Relaxed structures from a DFT study of an N vacancy near the interface of pseudomorphic Al0.25Ga0.75N on GaN(0001)

They can include metastable forms and reference structures, such as a clean host or a free molecule. Learned potentials proposed many of the starting structures, and made any amorphous part.

A periodic cell (Al20Ga140N159, charge +1), relaxed in HSE06:
319
Lattice="12.7344 0 0 0 11.0283 0 0 0 25.7721" pbc="T T T"
N -0.001 1.842 0.707
N 3.186 1.839 0.658
N 6.366 1.844 0.705
N 9.546 1.839 0.658
N 1.589 4.596 0.71
N 4.777 4.596 0.71
N 7.955 4.596 0.71
N 11.143 4.596 0.71
N -0.001 7.354 0.665
N 3.183 7.357 0.709
N 6.366 7.355 0.665
N 9.549 7.357 0.709
N 1.593 10.11 0.708
N 4.773 10.114 0.704
N 7.959 10.114 0.704
N 11.139 10.11 0.708
Ga 1.596 0.923 1.337
Ga 4.769 0.924 1.341
Ga 7.963 0.924 1.341
Ga 11.136 0.923 1.337
Ga 3.181 3.671 1.34
Ga 9.551 3.671 1.34
Ga 1.585 6.438 1.34
Ga 4.779 6.44 1.342
Ga 7.953 6.44 1.342
Ga 11.147 6.438 1.34
Ga -0.001 9.186 1.339
Ga 6.366 9.188 1.338
Ga -0.001 3.678 1.352
Ga 6.366 3.679 1.356
Ga 3.182 9.193 1.351
Ga 9.55 9.193 1.351
N 1.593 0.922 3.29
N 4.773 0.922 3.291
N 7.959 0.922 3.291
N 11.139 0.922 3.29
N 3.183 3.675 3.291
N 6.366 3.677 3.3
N 9.549 3.675 3.291
N 12.733 3.678 3.299
N 1.589 6.436 3.292
N 4.776 6.435 3.292
N 7.956 6.435 3.292
N 11.143 6.436 3.292
N -0.001 9.19 3.291
N 3.183 9.192 3.298
N 6.366 9.19 3.29
N 9.549 9.192 3.298
Ga -0.001 1.838 3.932
Ga 3.182 1.839 3.937
Ga 6.366 1.838 3.936
Ga 9.55 1.839 3.937
Ga 1.591 4.597 3.933
Ga 4.773 4.597 3.935
Ga 7.959 4.597 3.935
Ga 11.141 4.597 3.933
Ga -0.001 7.354 3.936
Ga 3.182 7.353 3.934
Ga 6.366 7.354 3.937
Ga 9.55 7.353 3.934
Ga 1.59 10.112 3.933
Ga 4.775 10.111 3.934
Ga 7.957 10.111 3.934
Ga 11.142 10.111 3.933
N -0.001 1.838 5.886
N 3.183 1.839 5.889
N 6.366 1.838 5.888
N 9.549 1.839 5.889
N 1.591 4.596 5.887
N 4.774 4.596 5.888
N 7.958 4.596 5.888
N 11.141 4.596 5.887
N -0.001 7.353 5.889
N 3.183 7.353 5.887
N 6.366 7.353 5.889
N 9.55 7.353 5.887
N 1.591 10.11 5.886
N 4.775 10.11 5.887
N 7.957 10.11 5.887
N 11.142 10.11 5.886
Ga 1.59 0.919 6.526
Ga 4.774 0.919 6.527
Ga 7.957 0.919 6.527
Ga 11.142 0.919 6.526
Ga -0.001 3.676 6.525
Ga 3.182 3.677 6.526
Ga 6.366 3.677 6.527
Ga 9.55 3.677 6.526
Ga 1.591 6.434 6.526
Ga 4.774 6.434 6.526
Ga 7.958 6.434 6.526
Ga 11.141 6.434 6.526
Ga -0.001 9.191 6.525
Ga 3.182 9.191 6.526
Ga 6.366 9.191 6.527
Ga 9.55 9.191 6.526
N 1.59 0.919 8.481
N 4.774 0.919 8.482
N 7.957 0.919 8.482
N 11.141 0.919 8.481
N 3.182 3.676 8.481
N 6.366 3.676 8.484
N 9.549 3.676 8.481
N 12.733 3.676 8.483
N 1.591 6.433 8.481
N 4.774 6.433 8.482
N 7.958 6.433 8.482
N 11.141 6.433 8.481
N 3.182 9.19 8.483
N 6.366 9.19 8.482
N 9.549 9.19 8.483
N 12.733 9.191 8.48
Ga -0.001 1.837 9.117
Ga 3.182 1.838 9.115
Ga 6.366 1.837 9.118
Ga 9.55 1.838 9.116
Ga 1.592 4.596 9.117
Ga 4.773 4.596 9.118
Ga 7.959 4.596 9.118
Ga 11.14 4.596 9.117
Ga -0.001 7.352 9.114
Ga 3.182 7.351 9.117
Ga 6.366 7.352 9.116
Ga 9.55 7.351 9.117
Ga 1.589 10.11 9.117
Ga 4.775 10.11 9.118
Ga 7.957 10.11 9.118
Ga 11.143 10.11 9.117
N -0.001 1.834 11.076
N 3.183 1.837 11.072
N 6.366 1.835 11.078
N 9.549 1.837 11.072
N 1.593 4.595 11.076
N 4.772 4.595 11.077
N 7.96 4.595 11.077
N 11.139 4.595 11.076
N 3.183 7.349 11.076
N 9.549 7.349 11.076
N -0.001 7.351 11.07
N 6.366 7.351 11.072
N 1.589 10.11 11.076
N 4.777 10.11 11.077
N 7.955 10.11 11.077
N 11.144 10.11 11.076
Ga 1.592 0.919 11.711
Ga 4.772 0.919 11.711
Ga 7.96 0.919 11.711
Ga 11.139 0.919 11.711
Ga 3.183 3.673 11.712
Ga 6.366 3.675 11.7
Ga 9.549 3.673 11.712
Ga 12.733 3.675 11.699
Ga 1.588 6.433 11.71
Ga 4.776 6.433 11.711
Ga 7.956 6.433 11.711
Ga 11.144 6.434 11.71
Ga -0.001 9.187 11.71
Ga 3.182 9.189 11.699
Ga 6.366 9.187 11.711
Ga 9.55 9.189 11.699
N 1.621 0.935 13.675
N 4.744 0.935 13.678
N 7.987 0.935 13.678
N 11.111 0.935 13.676
N 3.183 3.64 13.678
N 9.549 3.64 13.678
N 6.366 3.674 13.654
N 12.733 3.675 13.65
N 1.56 6.449 13.674
N 4.804 6.448 13.677
N 7.928 6.447 13.677
N 11.171 6.449 13.674
N 3.182 9.189 13.651
N 6.366 9.153 13.676
N 9.549 9.189 13.651
N 12.733 9.154 13.674
Ga -0.001 1.839 14.285
Al 3.182 1.836 14.273
Ga 6.366 1.838 14.285
Al 9.55 1.836 14.273
Ga 1.588 4.593 14.284
Ga 4.776 4.592 14.288
Ga 7.956 4.592 14.288
Ga 11.143 4.593 14.284
Al 6.366 7.349 14.272
Al -0.001 7.351 14.271
Ga 3.182 7.352 14.284
Ga 9.55 7.352 14.284
Ga 1.591 10.107 14.284
Ga 4.772 10.106 14.284
Ga 7.96 10.106 14.284
Ga 11.14 10.107 14.284
N 3.184 1.835 16.175
N 9.548 1.835 16.176
N -0.001 1.871 16.247
N 1.56 4.576 16.246
N 11.171 4.576 16.246
N 6.366 7.349 16.171
N -0.001 7.351 16.169
N 3.183 7.384 16.246
N 9.549 7.385 16.246
N 1.621 10.09 16.246
N 4.744 10.09 16.25
N 7.988 10.09 16.25
N 11.111 10.09 16.246
N 6.366 1.869 16.254
N 4.807 4.573 16.255
N 7.924 4.573 16.255
Ga 1.596 0.92 16.843
Ga 4.766 0.919 16.836
Ga 7.966 0.919 16.836
Ga 11.136 0.92 16.843
Ga 3.179 3.667 16.842
Al 6.366 3.669 16.844
Ga 9.553 3.667 16.842
Al 12.733 3.675 16.839
Ga 1.582 6.436 16.841
Ga 4.78 6.436 16.841
Ga 7.952 6.436 16.841
Ga 11.15 6.436 16.841
Al 3.18 9.187 16.837
Ga 6.366 9.177 16.839
Al 9.552 9.187 16.837
Ga 12.733 9.18 16.842
N 12.733 3.675 18.735
N 3.181 9.188 18.735
N 9.55 9.188 18.735
N 1.625 0.938 18.807
N 4.745 0.933 18.819
N 7.986 0.933 18.819
N 11.106 0.937 18.807
N 3.181 3.637 18.806
N 9.55 3.637 18.806
N 6.366 3.658 18.767
N 4.807 6.447 18.805
N 7.925 6.447 18.805
N 1.557 6.45 18.803
N 11.174 6.451 18.803
N 6.366 9.146 18.803
N 12.733 9.152 18.804
Ga -0.001 1.846 19.402
Al 3.179 1.841 19.401
Ga 6.366 1.825 19.387
Al 9.553 1.84 19.401
Ga 1.58 4.592 19.403
Ga 4.77 4.593 19.397
Ga 7.961 4.593 19.398
Ga 11.151 4.592 19.403
Al 6.366 7.346 19.401
Al -0.001 7.352 19.403
Ga 3.178 7.357 19.4
Ga 9.553 7.357 19.4
Ga 1.595 10.104 19.403
Ga 4.767 10.089 19.397
Ga 7.965 10.09 19.397
Ga 11.137 10.104 19.403
N 3.204 1.843 21.294
N 9.528 1.842 21.294
N 6.366 7.349 21.295
N -0.001 7.354 21.295
N 12.733 1.877 21.363
N 1.56 4.576 21.364
N 4.801 4.577 21.361
N 7.93 4.577 21.362
N 11.172 4.576 21.364
N 3.18 7.392 21.362
N 9.551 7.393 21.362
N 1.624 10.094 21.363
N 4.748 10.089 21.359
N 7.984 10.089 21.359
N 11.108 10.094 21.363
Ga 1.596 0.92 21.971
Ga 4.758 0.902 21.962
Ga 7.974 0.901 21.962
Ga 11.137 0.92 21.971
Ga 3.173 3.671 21.977
Ga 9.558 3.671 21.977
Al 12.733 3.678 21.971
Al 6.366 3.815 22.009
Ga 1.579 6.439 21.971
Ga 11.152 6.439 21.971
Ga 4.773 6.459 21.973
Ga 7.959 6.459 21.973
Ga -0.001 9.182 21.97
Al 3.174 9.19 21.971
Ga 6.366 9.174 21.973
Al 9.558 9.19 21.971
N 1.628 0.942 23.921
N 4.752 0.947 23.903
N 7.98 0.947 23.903
N 11.104 0.942 23.921
N 3.182 3.64 23.925
N 9.55 3.64 23.925
N 6.366 3.675 23.857
N 12.733 3.678 23.862
N 1.557 6.456 23.924
N 4.809 6.453 23.924
N 7.923 6.453 23.924
N 11.175 6.456 23.924
N -0.001 9.154 23.923
N 3.184 9.194 23.86
N 6.366 9.15 23.922
N 9.547 9.195 23.86
Ga -0.001 1.847 24.532
Al 3.18 1.844 24.537
Ga 6.366 1.844 24.54
Al 9.553 1.844 24.537
Ga 1.582 4.597 24.535
Ga 4.765 4.6 24.542
Ga 7.967 4.6 24.542
Ga 11.15 4.597 24.535
Al -0.001 7.356 24.541
Ga 3.179 7.361 24.535
Al 6.366 7.352 24.545
Ga 9.553 7.361 24.535
Ga 1.594 10.109 24.533
Ga 4.771 10.102 24.531
Ga 7.96 10.102 24.531
Ga 11.138 10.109 24.533

A periodic cell (Al20Ga140N159, net moment 1 μB), relaxed in HSE06:
319
Lattice="12.7344 0 0 0 11.0283 0 0 0 25.7721" pbc="T T T"
N 3.179 1.83 0.672
N 6.366 1.834 0.715
N 9.552 1.83 0.672
N 12.733 1.83 0.711
N 1.589 4.585 0.711
N 4.781 4.58 0.696
N 7.951 4.58 0.696
N 11.143 4.585 0.71
N -0.001 7.343 0.667
N 3.183 7.343 0.712
N 6.366 7.34 0.667
N 9.549 7.343 0.711
N 1.593 10.099 0.714
N 4.773 10.094 0.722
N 7.959 10.094 0.722
N 11.139 10.099 0.714
Ga 1.594 0.913 1.338
Ga 4.768 0.913 1.335
Ga 7.964 0.913 1.335
Ga 11.138 0.913 1.337
Ga 3.184 3.663 1.333
Ga 9.548 3.663 1.332
Ga 12.733 3.666 1.347
Ga 1.585 6.426 1.335
Ga 4.779 6.423 1.331
Ga 7.952 6.423 1.331
Ga 11.147 6.426 1.335
Ga 6.366 9.171 1.343
Ga 12.733 9.176 1.336
Ga 6.366 3.667 1.35
Ga 3.181 9.178 1.352
Ga 9.551 9.179 1.352
N 1.592 0.914 3.294
N 4.772 0.914 3.293
N 7.96 0.914 3.293
N 11.14 0.914 3.294
N 3.183 3.669 3.29
N 6.366 3.671 3.301
N 9.548 3.669 3.29
N 12.733 3.67 3.3
N 1.588 6.428 3.292
N 4.776 6.426 3.289
N 7.956 6.426 3.289
N 11.143 6.428 3.292
N 3.181 9.183 3.303
N 6.366 9.18 3.298
N 9.55 9.183 3.303
N 12.733 9.182 3.293
Ga -0.001 1.831 3.931
Ga 3.183 1.833 3.932
Ga 6.366 1.831 3.929
Ga 9.549 1.833 3.932
Ga 1.592 4.59 3.929
Ga 4.773 4.59 3.931
Ga 7.959 4.59 3.931
Ga 11.14 4.59 3.929
Ga -0.001 7.347 3.933
Ga 3.183 7.344 3.93
Ga 6.366 7.343 3.933
Ga 9.549 7.344 3.93
Ga 1.589 10.104 3.932
Ga 4.774 10.104 3.931
Ga 7.957 10.104 3.931
Ga 11.143 10.104 3.931
N -0.001 1.835 5.887
N 3.182 1.836 5.887
N 6.366 1.835 5.886
N 9.55 1.836 5.887
N 1.591 4.593 5.886
N 4.774 4.593 5.887
N 7.958 4.593 5.887
N 11.141 4.593 5.886
N -0.001 7.35 5.888
N 3.183 7.349 5.886
N 6.366 7.348 5.888
N 9.55 7.349 5.886
N 1.59 10.107 5.888
N 4.774 10.107 5.887
N 7.958 10.107 5.887
N 11.142 10.107 5.887
Ga 1.59 0.917 6.523
Ga 4.774 0.917 6.523
Ga 7.958 0.917 6.522
Ga 11.142 0.917 6.523
Ga 3.182 3.674 6.523
Ga 6.366 3.674 6.523
Ga 9.55 3.674 6.523
Ga 12.733 3.674 6.523
Ga 1.591 6.43 6.523
Ga 4.774 6.43 6.524
Ga 7.958 6.43 6.523
Ga 11.141 6.43 6.523
Ga -0.001 9.188 6.524
Ga 3.182 9.188 6.523
Ga 6.366 9.188 6.522
Ga 9.55 9.188 6.523
N 1.59 0.919 8.479
N 4.774 0.92 8.478
N 7.958 0.92 8.478
N 11.142 0.919 8.479
N 3.182 3.677 8.478
N 6.366 3.677 8.48
N 9.55 3.677 8.478
N 12.733 3.676 8.48
N 1.59 6.434 8.478
N 4.774 6.434 8.479
N 7.958 6.434 8.479
N 11.141 6.434 8.478
N -0.001 9.191 8.48
N 3.182 9.191 8.481
N 6.366 9.191 8.477
N 9.55 9.191 8.481
Ga -0.001 1.838 9.117
Ga 3.182 1.839 9.113
Ga 6.366 1.837 9.115
Ga 9.55 1.839 9.113
Ga 1.591 4.597 9.116
Ga 4.773 4.597 9.115
Ga 7.959 4.597 9.115
Ga 11.141 4.597 9.116
Ga -0.001 7.353 9.114
Ga 3.182 7.352 9.116
Ga 6.366 7.354 9.112
Ga 9.55 7.352 9.116
Ga 1.589 10.111 9.117
Ga 4.775 10.111 9.115
Ga 7.957 10.111 9.115
Ga 11.143 10.111 9.117
N -0.001 1.839 11.074
N 3.182 1.841 11.066
N 6.366 1.839 11.072
N 9.551 1.841 11.066
N 1.592 4.6 11.072
N 4.771 4.601 11.072
N 7.961 4.601 11.071
N 11.14 4.6 11.072
N -0.001 7.356 11.068
N 3.181 7.354 11.072
N 6.366 7.357 11.065
N 9.551 7.354 11.072
N 1.588 10.115 11.074
N 4.776 10.114 11.072
N 7.956 10.114 11.072
N 11.144 10.115 11.074
Ga 1.592 0.924 11.714
Ga 4.772 0.924 11.71
Ga 7.96 0.924 11.71
Ga 11.14 0.924 11.713
Ga -0.001 3.679 11.701
Ga 3.181 3.677 11.709
Ga 6.366 3.681 11.696
Ga 9.551 3.677 11.709
Ga 1.588 6.438 11.711
Ga 4.776 6.44 11.707
Ga 7.956 6.44 11.707
Ga 11.144 6.438 11.711
Ga -0.001 9.192 11.713
Ga 3.182 9.195 11.701
Ga 6.366 9.194 11.711
Ga 9.55 9.195 11.701
N 6.366 3.686 13.644
N 3.182 9.199 13.649
N 9.55 9.199 13.649
N 1.621 0.943 13.675
N 4.744 0.944 13.669
N 7.989 0.944 13.669
N 11.111 0.943 13.675
N 3.179 3.645 13.668
N 9.552 3.646 13.668
N 12.733 3.681 13.65
N 1.56 6.456 13.672
N 4.803 6.461 13.666
N 7.929 6.461 13.666
N 11.172 6.457 13.672
N 6.366 9.165 13.672
N 12.733 9.162 13.674
Ga -0.001 1.845 14.294
Al 3.184 1.844 14.278
Ga 6.366 1.847 14.282
Al 9.549 1.844 14.277
Ga 1.589 4.6 14.289
Ga 4.771 4.604 14.276
Ga 7.961 4.604 14.276
Ga 11.143 4.6 14.289
Al -0.001 7.359 14.276
Ga 3.182 7.363 14.287
Al 6.366 7.361 14.27
Ga 9.551 7.363 14.287
Ga 1.592 10.116 14.292
Ga 4.773 10.118 14.291
Ga 7.959 10.118 14.291
Ga 11.14 10.116 14.292
N 3.188 1.844 16.175
N 9.545 1.844 16.175
N 6.366 1.89 16.234
N 1.56 4.584 16.246
N 4.794 4.594 16.227
N 7.938 4.593 16.227
N 11.173 4.584 16.246
N -0.001 7.36 16.172
N 3.18 7.4 16.243
N 6.366 7.362 16.164
N 9.552 7.4 16.243
N 1.62 10.102 16.25
N 4.746 10.107 16.249
N 7.987 10.107 16.249
N 11.112 10.102 16.25
N -0.001 1.878 16.253
Al -0.001 3.682 16.847
Ga 3.183 3.674 16.847
Al 6.366 3.702 16.804
Ga 9.549 3.674 16.846
Ga 1.584 6.445 16.848
Ga 4.78 6.449 16.841
Ga 7.952 6.449 16.841
Ga 11.148 6.445 16.848
Al 3.184 9.203 16.846
Ga 6.366 9.191 16.847
Al 9.548 9.203 16.845
Ga 1.603 0.933 16.859
Ga 4.781 0.94 16.861
Ga 7.952 0.94 16.86
Ga 11.129 0.933 16.859
Ga -0.001 9.19 16.852
N 12.733 3.679 18.74
N 6.366 3.756 18.673
N 3.184 9.204 18.737
N 9.547 9.204 18.737
N 1.635 0.949 18.821
N 11.098 0.949 18.821
N 4.772 0.958 18.825
N 7.961 0.958 18.823
N 3.185 3.641 18.806
N 9.547 3.641 18.806
N 1.558 6.455 18.806
N 4.8 6.473 18.798
N 7.931 6.473 18.797
N 11.173 6.456 18.806
N 6.366 9.158 18.802
N 12.733 9.159 18.81
Ga -0.001 1.848 19.416
Al 3.21 1.841 19.427
Al 9.523 1.841 19.426
Ga 1.586 4.592 19.409
Ga 4.777 4.612 19.385
Ga 7.955 4.612 19.385
Ga 11.146 4.592 19.409
Al -0.001 7.355 19.409
Ga 3.18 7.372 19.407
Al 6.366 7.36 19.401
Ga 9.552 7.373 19.406
Ga 1.6 10.112 19.413
Ga 4.776 10.118 19.409
Ga 7.956 10.118 19.408
Ga 11.132 10.112 19.413
Ga 6.368 1.959 19.473
N 3.26 1.811 21.322
N 9.472 1.811 21.322
N 4.795 4.585 21.349
N 7.937 4.586 21.349
N 6.366 7.337 21.293
N 12.733 7.343 21.3
N -0.001 1.861 21.375
N 1.563 4.558 21.369
N 11.169 4.558 21.369
N 3.175 7.382 21.367
N 9.557 7.383 21.366
N 1.624 10.085 21.371
N 4.74 10.052 21.363
N 7.991 10.053 21.362
N 11.108 10.085 21.371
Al 6.366 3.721 21.898
Ga 1.625 0.915 21.974
Ga 4.888 0.866 22.012
Ga 7.844 0.867 22.01
Ga 11.108 0.915 21.974
Ga 3.192 3.648 21.97
Ga 9.539 3.648 21.97
Al 12.733 3.663 21.973
Ga 1.582 6.423 21.97
Ga 4.776 6.443 21.968
Ga 7.956 6.444 21.968
Ga 11.149 6.423 21.97
Al 3.177 9.179 21.975
Ga 6.365 9.161 21.971
Al 9.555 9.18 21.975
Ga 12.733 9.177 21.973
N 6.366 3.637 23.8
N 1.625 0.928 23.93
N 11.106 0.928 23.93
N 3.182 3.623 23.926
N 9.55 3.623 23.926
N 12.733 3.665 23.867
N 1.556 6.441 23.927
N 4.81 6.437 23.924
N 7.922 6.437 23.924
N 11.176 6.441 23.927
N 6.366 9.133 23.931
N 12.733 9.141 23.93
N 3.182 9.175 23.869
N 9.549 9.176 23.869
N 4.732 0.918 23.968
N 7.999 0.918 23.967
Al 3.178 1.827 24.545
Ga 6.365 1.819 24.535
Al 9.554 1.827 24.544
Ga 12.733 1.831 24.528
Ga 1.586 4.582 24.529
Ga 4.782 4.572 24.512
Ga 7.95 4.572 24.512
Ga 11.145 4.582 24.529
Al -0.001 7.342 24.539
Ga 3.181 7.342 24.531
Al 6.366 7.336 24.54
Ga 9.551 7.342 24.531
Ga 1.596 10.096 24.532
Ga 4.769 10.083 24.545
Ga 7.962 10.083 24.544
Ga 11.136 10.096 24.532

A periodic cell (Al20Ga140N159, charge -1), relaxed in HSE06:
319
Lattice="12.7344 0 0 0 11.0283 0 0 0 25.7721" pbc="T T T"
N 3.174 1.824 0.682
N 6.366 1.827 0.721
N 9.558 1.824 0.681
N 12.733 1.821 0.713
N 1.589 4.577 0.711
N 4.784 4.569 0.685
N 7.948 4.569 0.685
N 11.143 4.577 0.711
N -0.001 7.335 0.669
N 3.182 7.331 0.714
N 6.366 7.329 0.669
N 9.55 7.332 0.714
N 1.593 10.09 0.718
N 4.773 10.077 0.737
N 7.959 10.077 0.736
N 11.139 10.09 0.718
Ga 1.593 0.905 1.336
Ga 4.768 0.903 1.324
Ga 7.964 0.904 1.324
Ga 11.138 0.905 1.336
Ga 3.187 3.656 1.324
Ga 6.366 3.656 1.342
Ga 9.545 3.656 1.324
Ga 12.733 3.657 1.341
Ga 1.584 6.417 1.331
Ga 4.78 6.408 1.32
Ga 7.952 6.408 1.32
Ga 11.147 6.417 1.33
Ga 6.366 9.157 1.345
Ga 12.733 9.168 1.333
Ga 3.18 9.167 1.352
Ga 9.552 9.167 1.352
N 1.591 0.907 3.297
N 4.771 0.907 3.292
N 7.96 0.907 3.292
N 11.141 0.907 3.297
N 3.184 3.664 3.289
N 6.366 3.665 3.299
N 9.547 3.664 3.289
N 12.733 3.663 3.299
N 1.588 6.421 3.292
N 4.775 6.418 3.286
N 7.956 6.418 3.286
N 11.144 6.421 3.292
N 3.179 9.175 3.307
N 6.366 9.171 3.304
N 9.552 9.175 3.307
N 12.733 9.175 3.295
Ga 3.183 1.827 3.925
Ga 6.366 1.824 3.921
Ga 9.548 1.827 3.925
Ga 12.733 1.826 3.928
Ga 1.592 4.583 3.924
Ga 4.774 4.583 3.926
Ga 7.958 4.583 3.926
Ga 11.14 4.583 3.924
Ga -0.001 7.34 3.93
Ga 3.183 7.336 3.925
Ga 6.366 7.335 3.928
Ga 9.549 7.336 3.925
Ga 1.589 10.097 3.929
Ga 4.774 10.098 3.926
Ga 7.958 10.098 3.926
Ga 11.143 10.097 3.929
N -0.001 1.832 5.886
N 3.182 1.833 5.885
N 6.366 1.832 5.882
N 9.55 1.833 5.885
N 1.591 4.59 5.883
N 4.774 4.589 5.885
N 7.958 4.589 5.885
N 11.141 4.59 5.883
N -0.001 7.347 5.887
N 3.183 7.345 5.885
N 6.366 7.344 5.886
N 9.549 7.345 5.885
N 1.59 10.103 5.888
N 4.774 10.104 5.885
N 7.959 10.104 5.885
N 11.143 10.104 5.888
Ga 1.59 0.914 6.52
Ga 4.774 0.914 6.518
Ga 7.957 0.914 6.518
Ga 11.142 0.914 6.52
Ga 3.182 3.671 6.519
Ga 6.366 3.67 6.518
Ga 9.55 3.671 6.519
Ga 12.733 3.671 6.52
Ga 1.591 6.427 6.52
Ga 4.774 6.427 6.52
Ga 7.958 6.427 6.52
Ga 11.141 6.427 6.52
Ga -0.001 9.185 6.523
Ga 3.182 9.185 6.52
Ga 6.366 9.185 6.517
Ga 9.55 9.185 6.52
N 1.589 0.92 8.476
N 4.774 0.92 8.474
N 7.958 0.92 8.474
N 11.142 0.92 8.476
N 3.181 3.678 8.475
N 6.366 3.678 8.476
N 9.55 3.678 8.475
N 12.733 3.677 8.478
N 1.59 6.434 8.476
N 4.773 6.435 8.476
N 7.959 6.435 8.476
N 11.142 6.434 8.476
N 3.181 9.192 8.478
N 6.366 9.193 8.473
N 9.55 9.192 8.478
N 12.733 9.192 8.479
Ga -0.001 1.839 9.116
Ga 3.182 1.839 9.11
Ga 6.366 1.838 9.112
Ga 9.55 1.839 9.11
Ga 1.591 4.598 9.114
Ga 4.772 4.598 9.112
Ga 7.96 4.598 9.112
Ga 11.141 4.598 9.114
Ga -0.001 7.354 9.114
Ga 3.181 7.354 9.114
Ga 6.366 7.356 9.109
Ga 9.551 7.354 9.114
Ga 1.589 10.112 9.117
Ga 4.775 10.112 9.113
Ga 7.957 10.112 9.113
Ga 11.143 10.112 9.117
N -0.001 1.843 11.072
N 3.181 1.845 11.061
N 6.366 1.843 11.066
N 9.551 1.845 11.061
N 1.591 4.605 11.069
N 4.77 4.606 11.066
N 7.962 4.606 11.066
N 11.141 4.605 11.069
N -0.001 7.361 11.067
N 3.18 7.361 11.069
N 6.366 7.364 11.059
N 9.553 7.36 11.068
N 1.588 10.12 11.072
N 4.776 10.119 11.068
N 7.956 10.119 11.068
N 11.145 10.12 11.072
Ga 1.592 0.93 11.717
Ga 4.771 0.929 11.71
Ga 7.961 0.929 11.709
Ga 11.14 0.929 11.717
Ga -0.001 3.684 11.704
Ga 3.179 3.68 11.707
Ga 6.366 3.686 11.693
Ga 9.553 3.68 11.707
Ga 1.588 6.443 11.713
Ga 4.776 6.447 11.704
Ga 7.957 6.447 11.704
Ga 11.144 6.443 11.713
Ga -0.001 9.197 11.716
Ga 3.183 9.201 11.703
Ga 6.366 9.2 11.712
Ga 9.55 9.201 11.703
N 6.366 3.696 13.635
N 12.733 3.687 13.649
N 3.182 9.21 13.648
N 9.55 9.21 13.648
N 1.621 0.952 13.674
N 4.743 0.953 13.663
N 7.989 0.953 13.663
N 11.112 0.951 13.674
N 3.176 3.651 13.661
N 9.556 3.651 13.661
N 1.56 6.464 13.67
N 4.803 6.474 13.657
N 7.929 6.474 13.657
N 11.172 6.464 13.67
N -0.001 9.17 13.675
N 6.366 9.176 13.668
Ga -0.001 1.852 14.304
Al 3.186 1.851 14.283
Ga 6.366 1.856 14.283
Al 9.547 1.851 14.283
Ga 1.589 4.607 14.294
Ga 4.766 4.616 14.267
Ga 7.966 4.616 14.267
Ga 11.143 4.607 14.294
Al -0.001 7.367 14.281
Ga 3.182 7.373 14.291
Al 6.366 7.372 14.27
Ga 9.551 7.373 14.291
Ga 1.592 10.126 14.3
Ga 4.773 10.13 14.299
Ga 7.959 10.13 14.299
Ga 11.14 10.125 14.3
N 3.191 1.852 16.175
N 6.366 1.91 16.223
N 9.542 1.853 16.175
N 1.558 4.593 16.247
N 4.782 4.612 16.204
N 7.95 4.612 16.204
N 11.174 4.593 16.247
N -0.001 7.37 16.173
N 3.178 7.414 16.241
N 6.366 7.375 16.159
N 9.555 7.414 16.24
N 4.747 10.123 16.25
N 7.985 10.123 16.25
N -0.001 1.885 16.258
N 1.62 10.115 16.252
N 11.113 10.114 16.252
Al 6.366 3.731 16.777
Ga 4.78 6.461 16.842
Ga 7.952 6.461 16.842
Ga 1.609 0.946 16.874
Ga 11.123 0.946 16.874
Ga 4.792 0.96 16.887
Ga 7.94 0.96 16.887
Al -0.001 3.691 16.855
Ga 3.186 3.682 16.852
Ga 9.546 3.682 16.852
Ga 1.585 6.454 16.854
Ga 11.147 6.454 16.854
Ga -0.001 9.201 16.861
Al 3.186 9.217 16.853
Ga 6.366 9.204 16.855
Al 9.546 9.217 16.852
N 6.366 3.842 18.606
N 12.733 3.685 18.744
N 3.184 9.219 18.738
N 9.548 9.218 18.738
N 1.641 0.961 18.834
N 4.79 0.979 18.834
N 7.943 0.978 18.833
N 11.091 0.961 18.833
N 3.187 3.647 18.807
N 9.545 3.647 18.807
N 1.558 6.462 18.809
N 4.794 6.498 18.791
N 7.938 6.498 18.791
N 11.173 6.462 18.809
N -0.001 9.167 18.816
N 6.366 9.17 18.802
Al 3.236 1.844 19.45
Al 9.496 1.844 19.449
Ga -0.001 1.853 19.428
Ga 1.59 4.593 19.415
Ga 4.783 4.632 19.378
Ga 7.949 4.631 19.378
Ga 11.142 4.593 19.415
Al -0.001 7.359 19.415
Ga 3.179 7.388 19.413
Al 6.366 7.373 19.402
Ga 9.552 7.388 19.413
Ga 1.603 10.122 19.422
Ga 4.781 10.141 19.42
Ga 7.951 10.141 19.419
Ga 11.129 10.122 19.422
Ga 6.368 2.084 19.57
N 3.303 1.79 21.344
N 9.43 1.79 21.343
N 4.782 4.61 21.34
N 7.951 4.611 21.34
N -0.001 7.338 21.305
N 6.366 7.327 21.291
N -0.001 1.851 21.385
N 1.564 4.545 21.373
N 11.168 4.545 21.373
N 3.164 7.376 21.371
N 9.568 7.378 21.371
N 4.728 10.01 21.364
N 8.003 10.011 21.363
N 1.622 10.082 21.378
N 11.11 10.082 21.378
Al 6.367 3.667 21.783
Ga 1.65 0.914 21.977
Ga 11.083 0.915 21.977
Ga 3.211 3.632 21.964
Ga 9.521 3.632 21.963
Al 12.733 3.652 21.975
Ga 1.582 6.411 21.969
Ga 4.774 6.44 21.965
Ga 7.958 6.441 21.965
Ga 11.149 6.411 21.969
Ga 6.365 9.148 21.968
Al 3.174 9.17 21.978
Al 9.558 9.171 21.978
Ga 12.733 9.175 21.975
Ga 5.012 0.814 22.053
Ga 7.72 0.815 22.051
N 6.366 3.608 23.752
N 1.623 0.918 23.937
N 11.108 0.918 23.937
N 3.182 3.612 23.927
N 9.55 3.612 23.927
N 12.733 3.656 23.871
N 1.554 6.429 23.93
N 4.81 6.427 23.927
N 7.921 6.427 23.927
N 11.177 6.429 23.93
N 6.366 9.12 23.939
N 12.733 9.131 23.935
N 3.178 9.16 23.877
N 9.553 9.161 23.877
N 4.717 0.895 24.018
N 8.013 0.895 24.016
Al 3.178 1.814 24.547
Ga 6.365 1.801 24.525
Al 9.554 1.814 24.546
Ga 12.733 1.82 24.523
Ga 4.796 4.55 24.483
Ga 7.936 4.55 24.483
Ga 1.59 4.57 24.524
Ga 11.141 4.57 24.523
Al -0.001 7.332 24.536
Ga 3.182 7.328 24.528
Al 6.366 7.325 24.537
Ga 9.55 7.328 24.528
Ga 1.597 10.087 24.531
Ga 11.135 10.087 24.531
Ga 4.767 10.068 24.553
Ga 7.964 10.068 24.553
